Relaxed surfaces of IrSb (P63/mmc)

Miller indices refer to the conventional cell with roughly a = 4.1 Å, c = 5.6 Å. A slab's termination, or an adsorbate's site, needn't be the most stable one. Unless it was free, the lattice is the bulk crystal's, which may come from another functional.

A (10-10) slab with OH added as an adsorbate (HIr12OSb12), relaxed in RPBE with the first 14 atoms held:
26
Lattice="4.0869 5.6207 0 -4.0869 5.6207 0 0 0 23.7583" pbc="T T F"
Sb 0 4.216 6.003
Sb 0 9.836 6.003
Ir -2.043 2.824 7.24
Ir 2.043 2.824 7.24
Ir -2.043 5.607 7.24
Ir 2.043 5.607 7.24
Sb 0 1.405 8.232
Sb 0 7.026 8.232
Sb -2.043 4.216 9.477
Sb 2.043 4.216 9.477
Ir 0 0 10.629
Ir 0 2.81 10.629
Ir 0 5.621 10.629
Ir 0 8.431 10.629
Sb -2.041 7.025 11.789
Sb 2.041 7.026 11.789
Sb 0.002 4.234 12.996
Sb 0.001 9.818 12.996
Ir -2.028 5.613 14.047
Ir 2.031 5.613 14.047
Ir -2.028 8.437 14.048
Ir 2.031 8.438 14.046
Sb -0.002 1.404 15.064
Sb 0.005 7.026 15.245
O -0.101 1.403 17.072
H 0.799 1.435 17.442

A (10-10) slab with OH added as an adsorbate (HIr12OSb12), relaxed in RPBE with the first 14 atoms held:
26
Lattice="4.0869 5.6207 0 -4.0869 5.6207 0 0 0 23.7583" pbc="T T F"
Sb 0 4.216 6.003
Sb 0 9.836 6.003
Ir -2.043 2.824 7.24
Ir 2.043 2.824 7.24
Ir -2.043 5.607 7.24
Ir 2.043 5.607 7.24
Sb 0 1.405 8.232
Sb 0 7.026 8.232
Sb -2.043 4.216 9.477
Sb 2.043 4.216 9.477
Ir 0 0 10.629
Ir 0 2.81 10.629
Ir 0 5.621 10.629
Ir 0 8.431 10.629
Sb -2.045 7.004 11.838
Sb 2.041 7.047 11.838
Sb 0.021 4.216 12.999
Sb -0.029 9.836 12.98
Ir -2.062 5.628 14.099
Ir 2.05 5.62 14.083
Ir -2.038 8.432 14.083
Ir 2.025 8.423 14.1
Sb -0.002 1.434 15.328
Sb -0.002 6.997 15.329
O -2.013 4.215 15.789
H -2.898 4.216 16.198

A (10-10) slab with O2H added as an adsorbate (HIr12O2Sb12), relaxed in RPBE with the first 14 atoms held:
27
Lattice="4.0869 5.6207 0 -4.0869 5.6207 0 0 0 23.7583" pbc="T T F"
Sb 0 4.216 6.003
Sb 0 9.836 6.003
Ir -2.043 2.824 7.24
Ir 2.043 2.824 7.24
Ir -2.043 5.607 7.24
Ir 2.043 5.607 7.24
Sb 0 1.405 8.232
Sb 0 7.026 8.232
Sb -2.043 4.216 9.477
Sb 2.043 4.216 9.477
Ir 0 0 10.629
Ir 0 2.81 10.629
Ir 0 5.621 10.629
Ir 0 8.431 10.629
Sb -2.043 7.006 11.839
Sb 2.044 7.045 11.841
Sb 0.039 4.218 12.999
Sb -0.032 9.835 12.99
Ir -2.05 2.821 14.099
Ir -2.055 5.614 14.095
Ir 2.056 5.629 14.093
Ir -2.034 8.423 14.09
Sb 0.011 1.407 15.329
Sb 0.009 7.025 15.328
O -1.819 4.211 15.766
O -2.865 4.205 16.866
H -2.253 4.212 17.63
